Relaxed structures: PbRuO3

Hydrostatic pressure was applied to PbRuO3. The atoms and the lattice relaxed at each pressure.

PbRuO3 (Pnma), spin-polarized, relaxed in PBEsol:
{"group": "Pnma", "cell": {"a": 5.552, "b": 7.713, "c": 5.64}, "sites": [["O", "4c", 0.0004, 0.25, 0.0696], ["O", "8d", 0.2481, 0.045, 0.7482], ["Pb", "4c", 0.0016, 0.75, 0.487], ["Ru", "4a", 0, 0, 0]]}

PbRuO3 (Pnma), spin-polarized, relaxed in r2SCAN (doubtful):
{"group": "Pnma", "cell": {"a": 5.571, "b": 7.852, "c": 5.655}, "sites": [["O", "4c", 0.0004, 0.25, 0.064], ["O", "8d", 0.2486, 0.0381, 0.7486], ["Pb", "4c", 0.0011, 0.75, 0.4909], ["Ru", "4a", 0, 0, 0]]}

PbRuO3 (Pnma), spin-polarized, relaxed in HSE06 (doubtful):
{"group": "Pnma", "cell": {"a": 5.585, "b": 7.742, "c": 5.66}, "sites": [["O", "4c", 0.0001, 0.25, 0.0593], ["O", "8d", 0.2497, 0.0394, 0.7497], ["Pb", "4c", 0.0001, 0.75, 0.4874], ["Ru", "4a", 0, 0, 0]]}

PbRuO3 (Pnma), at 2 GPa, spin-polarized, relaxed in PBEsol:
{"group": "Pnma", "cell": {"a": 5.529, "b": 7.687, "c": 5.623}, "sites": [["O", "4c", 0.0003, 0.25, 0.0707], ["O", "8d", 0.248, 0.0453, 0.7481], ["Pb", "4c", 0.0017, 0.75, 0.4876], ["Ru", "4a", 0, 0, 0]]}

PbRuO3 (Pnma), at 2 GPa, spin-polarized, relaxed in r2SCAN (doubtful):
{"group": "Pnma", "cell": {"a": 5.549, "b": 7.827, "c": 5.637}, "sites": [["O", "4c", 0.0014, 0.75, 0.9358], ["O", "8d", 0.2437, 0.5379, 0.2562], ["Pb", "4c", 0.0045, 0.25, 0.5083], ["Ru", "4a", 0, 0, 0]]}

PbRuO3 (Pnma), at 2 GPa, spin-polarized, relaxed in HSE06 (doubtful):
{"group": "Pnma", "cell": {"a": 5.533, "b": 7.791, "c": 5.609}, "sites": [["O", "4c", 0.0026, 0.75, 0.9405], ["O", "8d", 0.2446, 0.0353, 0.7506], ["Pb", "4c", 0.0001, 0.25, 0.5085], ["Ru", "4a", 0, 0, 0]]}

PbRuO3 (Pnma), at 4 GPa, spin-polarized, relaxed in PBEsol (doubtful: the cell's symmetry or starting geometry may have kept it from a lower structure):
{"group": "Pnma", "cell": {"a": 5.505, "b": 7.665, "c": 5.606}, "sites": [["O", "4c", 0.0001, 0.25, 0.0722], ["O", "8d", 0.2468, 0.0457, 0.747], ["Pb", "4c", 0.0026, 0.75, 0.4883], ["Ru", "4a", 0, 0, 0]]}

PbRuO3 (Pnma), at 4 GPa, spin-polarized, relaxed in r2SCAN (doubtful):
{"group": "Pnma", "cell": {"a": 5.531, "b": 7.821, "c": 5.608}, "sites": [["O", "4c", 0.0026, 0.75, 0.9373], ["O", "8d", 0.2317, 0.5353, 0.2679], ["Pb", "4c", 0.0119, 0.25, 0.5061], ["Ru", "4a", 0, 0, 0]]}

PbRuO3 (Pnma), at 6 GPa, spin-polarized, relaxed in PBEsol (doubtful: the cells may differ in a second way, such as a distortion that only some of them made, so their differences needn't come from the stated change):
{"group": "Pnma", "cell": {"a": 5.467, "b": 7.713, "c": 5.549}, "sites": [["O", "4c", 0.0011, 0.75, 0.9275], ["O", "8d", 0.2219, 0.0403, 0.7226], ["Pb", "4c", 0.0204, 0.75, 0.4931], ["Ru", "4a", 0, 0, 0]]}

PbRuO3 (Pnma), at 6 GPa, spin-polarized, relaxed in r2SCAN (doubtful):
{"group": "Pnma", "cell": {"a": 5.508, "b": 7.777, "c": 5.607}, "sites": [["O", "4c", 0.0012, 0.25, 0.065], ["O", "8d", 0.2416, 0.0379, 0.7418], ["Pb", "4c", 0.0059, 0.75, 0.4927], ["Ru", "4a", 0, 0, 0]]}

PbRuO3 (Pnma), at 8 GPa, spin-polarized, relaxed in PBEsol (doubtful):
{"group": "Pnma", "cell": {"a": 5.452, "b": 7.632, "c": 5.578}, "sites": [["O", "4c", 0.0008, 0.75, 0.9242], ["O", "8d", 0.2442, 0.0463, 0.7444], ["Pb", "4c", 0.0045, 0.75, 0.4898], ["Ru", "4a", 0, 0, 0]]}

PbRuO3 (Pnma), at 8 GPa, spin-polarized, relaxed in r2SCAN (doubtful):
{"group": "Pnma", "cell": {"a": 5.491, "b": 7.769, "c": 5.583}, "sites": [["O", "4c", 0.0015, 0.75, 0.9365], ["O", "8d", 0.2333, 0.5359, 0.2663], ["Pb", "4c", 0.0105, 0.25, 0.5057], ["Ru", "4a", 0, 0, 0]]}

PbRuO3 (Pnma), at 8 GPa, spin-polarized, relaxed in HSE12 (doubtful):
{"group": "Pnma", "cell": {"a": 5.395, "b": 7.959, "c": 5.507}, "sites": [["O", "4c", 0.0285, 0.75, 0.9366], ["O", "8d", 0.2204, 0.0191, 0.709], ["Pb", "4c", 0.007, 0.75, 0.5051], ["Ru", "4a", 0, 0, 0]]}
